Relaxed crystal structures

Ca8Zn7SnO16 (Cm), relaxed in r2SCANh:
{"group": "Cm", "cell": {"a": 11.426, "b": 6.344, "c": 12.142, "beta": 116.18}, "sites": [["Ca", "2a", 0, 0, 0], ["Ca", "2a", 0.1408, 0, 0.7881], ["Ca", "2a", 0.4971, 0, 0.9984], ["Ca", "2a", 0.6431, 0, 0.8017], ["Ca", "4b", 0.135, 0.2431, 0.4964], ["Ca", "4b", 0.2645, 0.2502, 0.2811], ["Zn", "2a", 0.512, 0, 0.2571], ["Zn", "2a", 0.9031, 0, 0.5375], ["Zn", "2a", 0.9927, 0, 0.2489], ["Zn", "4b", 0.275, 0.2463, 0.0415], ["Zn", "4b", 0.368, 0.2507, 0.7603], ["Sn", "2a", 0.4064, 0, 0.5407], ["O", "2a", 0.1764, 0, 0.3627], ["O", "2a", 0.2349, 0, 0.1192], ["O", "2a", 0.2691, 0, 0.6739], ["O", "2a", 0.4537, 0, 0.3874], ["O", "2a", 0.7018, 0, 0.3885], ["O", "2a", 0.7395, 0, 0.1204], ["O", "2a", 0.8034, 0, 0.6501], ["O", "2a", 0.9468, 0, 0.3902], ["O", "4b", 0.0333, 0.2516, 0.6273], ["O", "4b", 0.0505, 0.2512, 0.8837], ["O", "4b", 0.3091, 0.2553, 0.8976], ["O", "4b", 0.488, 0.2445, 0.15]]}

Ca8PbZn7O16 (Cm), relaxed in r2SCANh:
{"group": "Cm", "cell": {"a": 11.408, "b": 6.407, "c": 12.227, "beta": 117.03}, "sites": [["Ca", "2a", 0, 0, 0], ["Ca", "2a", 0.143, 0, 0.7831], ["Ca", "2a", 0.4945, 0, 0.996], ["Ca", "2a", 0.6463, 0, 0.787], ["Ca", "4b", 0.0168, 0.2503, 0.2925], ["Ca", "4b", 0.3802, 0.249, 0.5088], ["Pb", "2a", 0.7492, 0, 0.2432], ["Zn", "2a", 0.1456, 0, 0.5406], ["Zn", "2a", 0.2376, 0, 0.2579], ["Zn", "2a", 0.6375, 0, 0.538], ["Zn", "4b", 0.2728, 0.2444, 0.0231], ["Zn", "4b", 0.3875, 0.2512, 0.7584], ["O", "2a", 0.1948, 0, 0.4055], ["O", "2a", 0.3655, 0, 0.1206], ["O", "2a", 0.3962, 0, 0.6678], ["O", "2a", 0.4264, 0, 0.3834], ["O", "2a", 0.6881, 0, 0.4082], ["O", "2a", 0.8644, 0, 0.1106], ["O", "2a", 0.9002, 0, 0.6691], ["O", "2a", 0.9586, 0, 0.4159], ["O", "4b", 0.087, 0.2515, 0.9005], ["O", "4b", 0.1135, 0.2273, 0.1592], ["O", "4b", 0.1287, 0.2549, 0.6294], ["O", "4b", 0.3291, 0.2461, 0.8849]]}

Ca7CdZn8O16 (Cm), relaxed in r2SCANh:
{"group": "Cm", "cell": {"a": 11.112, "b": 6.351, "c": 12.004, "beta": 117.19}, "sites": [["Ca", "2a", 0, 0, 0], ["Ca", "2a", 0.1437, 0, 0.7828], ["Ca", "2a", 0.5015, 0, 0.0002], ["Ca", "4b", 0.1224, 0.2506, 0.5012], ["Ca", "4b", 0.2646, 0.2496, 0.2835], ["Cd", "2a", 0.6466, 0, 0.7866], ["Zn", "2a", 0.0017, 0, 0.2536], ["Zn", "2a", 0.3889, 0, 0.5319], ["Zn", "2a", 0.501, 0, 0.253], ["Zn", "2a", 0.8885, 0, 0.5301], ["Zn", "4b", 0.2638, 0.2505, 0.0304], ["Zn", "4b", 0.3777, 0.249, 0.7506], ["O", "2a", 0.2036, 0, 0.3968], ["O", "2a", 0.2504, 0, 0.1225], ["O", "2a", 0.269, 0, 0.6603], ["O", "2a", 0.4491, 0, 0.3875], ["O", "2a", 0.7035, 0, 0.3968], ["O", "2a", 0.751, 0, 0.1232], ["O", "2a", 0.77, 0, 0.6615], ["O", "2a", 0.9493, 0, 0.388], ["O", "4b", 0.0148, 0.2499, 0.1612], ["O", "4b", 0.062, 0.25, 0.8872], ["O", "4b", 0.3172, 0.2496, 0.8967], ["O", "4b", 0.4929, 0.2503, 0.6235]]}

SrCa7Zn8O16 (Cm), relaxed in r2SCANh:
{"group": "Cm", "cell": {"a": 11.207, "b": 6.401, "c": 12.119, "beta": 117.5}, "sites": [["Sr", "2a", 0, 0, 0], ["Ca", "2a", 0.1416, 0, 0.7786], ["Ca", "2a", 0.5004, 0, 0.9987], ["Ca", "2a", 0.6423, 0, 0.779], ["Ca", "4b", 0.1308, 0.2506, 0.4986], ["Ca", "4b", 0.2727, 0.2515, 0.2827], ["Zn", "2a", 0.0132, 0, 0.2553], ["Zn", "2a", 0.3981, 0, 0.5272], ["Zn", "2a", 0.5075, 0, 0.2531], ["Zn", "2a", 0.8985, 0, 0.5279], ["Zn", "4b", 0.2603, 0.2499, 0.0254], ["Zn", "4b", 0.3753, 0.247, 0.7507], ["O", "2a", 0.2131, 0, 0.396], ["O", "2a", 0.2599, 0, 0.1215], ["O", "2a", 0.2717, 0, 0.6588], ["O", "2a", 0.4574, 0, 0.3865], ["O", "2a", 0.7139, 0, 0.3979], ["O", "2a", 0.7518, 0, 0.1174], ["O", "2a", 0.7747, 0, 0.6629], ["O", "2a", 0.9568, 0, 0.3845], ["O", "4b", 0.0001, 0.2501, 0.6181], ["O", "4b", 0.0245, 0.2529, 0.1663], ["O", "4b", 0.0609, 0.2577, 0.8807], ["O", "4b", 0.3139, 0.2422, 0.8937]]}

Ca7MgZn8O16 (Cm), relaxed in r2SCANh:
{"group": "Cm", "cell": {"a": 11.068, "b": 6.32, "c": 11.986, "beta": 117.47}, "sites": [["Ca", "2a", 0, 0, 0], ["Ca", "2a", 0.1416, 0, 0.7863], ["Ca", "2a", 0.4999, 0, 0.0011], ["Ca", "4b", 0.0222, 0.2503, 0.2862], ["Ca", "4b", 0.3806, 0.2485, 0.5049], ["Mg", "2a", 0.6234, 0, 0.7933], ["Zn", "2a", 0.138, 0, 0.5319], ["Zn", "2a", 0.256, 0, 0.2533], ["Zn", "2a", 0.6449, 0, 0.5364], ["Zn", "2a", 0.7546, 0, 0.255], ["Zn", "4b", 0.2687, 0.2533, 0.032], ["Zn", "4b", 0.3692, 0.2513, 0.7507], ["O", "2a", 0.197, 0, 0.4026], ["O", "2a", 0.3714, 0, 0.1259], ["O", "2a", 0.4091, 0, 0.6709], ["O", "2a", 0.4413, 0, 0.3911], ["O", "2a", 0.6954, 0, 0.3998], ["O", "2a", 0.8758, 0, 0.1285], ["O", "2a", 0.8937, 0, 0.663], ["O", "2a", 0.9409, 0, 0.3916], ["O", "4b", 0.0833, 0.2623, 0.8947], ["O", "4b", 0.1356, 0.2504, 0.6306], ["O", "4b", 0.1476, 0.2498, 0.1625], ["O", "4b", 0.3271, 0.2542, 0.8906]]}

Ca8Zn7BeO16 (Cm), relaxed in r2SCANh:
{"group": "Cm", "cell": {"a": 11.085, "b": 6.323, "c": 11.838, "beta": 116.3}, "sites": [["Ca", "2a", 0, 0, 0], ["Ca", "2a", 0.1426, 0, 0.7729], ["Ca", "2a", 0.494, 0, 0.9877], ["Ca", "2a", 0.6417, 0, 0.7704], ["Ca", "4b", 0.1309, 0.2516, 0.4861], ["Ca", "4b", 0.2789, 0.2511, 0.2699], ["Zn", "2a", 0.3931, 0, 0.5173], ["Zn", "2a", 0.5166, 0, 0.2449], ["Zn", "2a", 0.9026, 0, 0.5138], ["Zn", "4b", 0.2557, 0.256, 0.0179], ["Zn", "4b", 0.376, 0.2537, 0.7409], ["Be", "2a", 0.0411, 0, 0.2643], ["O", "2a", 0.2076, 0, 0.3779], ["O", "2a", 0.2509, 0, 0.1088], ["O", "2a", 0.2753, 0, 0.6478], ["O", "2a", 0.4593, 0, 0.3788], ["O", "2a", 0.7194, 0, 0.3864], ["O", "2a", 0.7271, 0, 0.1043], ["O", "2a", 0.7694, 0, 0.65], ["O", "2a", 0.9654, 0, 0.3602], ["O", "4b", 0.0206, 0.2205, 0.1734], ["O", "4b", 0.0579, 0.2493, 0.8744], ["O", "4b", 0.3169, 0.2506, 0.8892], ["O", "4b", 0.4999, 0.2516, 0.609]]}

Ca8Zn7SnO16 (P1), no spin, relaxed in r2SCANh:
{"group": "P1", "cell": {"a": 6.384, "b": 6.545, "c": 11.347, "alpha": 80.34, "beta": 72.82, "gamma": 59.84}, "sites": [["Ca", "1a", 0.6175, 0.8687, 0.1462], ["Ca", "1a", 0.8774, 0.1171, 0.8548], ["Ca", "1a", 0.7451, 0.6039, 0.6365], ["Ca", "1a", 0.7564, 0.3681, 0.3604], ["Ca", "1a", 0.116, 0.8674, 0.1531], ["Ca", "1a", 0.3716, 0.135, 0.8563], ["Ca", "1a", 0.2299, 0.6209, 0.64], ["Ca", "1a", 0.2544, 0.3655, 0.3583], ["Sn", "1a", 0.4081, 0.6164, 0.8928], ["Zn", "1a", 0.1328, 0.3561, 0.117], ["Zn", "1a", 0.73, 0.8748, 0.3958], ["Zn", "1a", 0.7518, 0.1111, 0.6092], ["Zn", "1a", 0.8511, 0.6202, 0.8921], ["Zn", "1a", 0.6359, 0.3545, 0.1196], ["Zn", "1a", 0.244, 0.8586, 0.3913], ["Zn", "1a", 0.2479, 0.1273, 0.613], ["O", "1a", 0.3034, 0.8822, 0.7449], ["O", "1a", 0.1885, 0.098, 0.2596], ["O", "1a", 0.9514, 0.5971, 0.2436], ["O", "1a", 0.5415, 0.3659, 0.7331], ["O", "1a", 0.5117, 0.7305, 0.4785], ["O", "1a", -0.0042, 0.2256, 0.5183], ["O", "1a", 0.4724, 0.8246, -0.0026], ["O", "1a", 0.9666, 0.2951, 0.0153], ["O", "1a", 0.8089, 0.8759, 0.7471], ["O", "1a", 0.6977, 0.0967, 0.2539], ["O", "1a", 0.4481, 0.5959, 0.2468], ["O", "1a", 0.0536, 0.3776, 0.7479], ["O", "1a", 0.0101, 0.734, 0.4788], ["O", "1a", 0.5075, 0.2033, 0.5081], ["O", "1a", 1.0275, 0.745, 0.9727], ["O", "1a", 0.485, 0.2503, 0.0283]]}
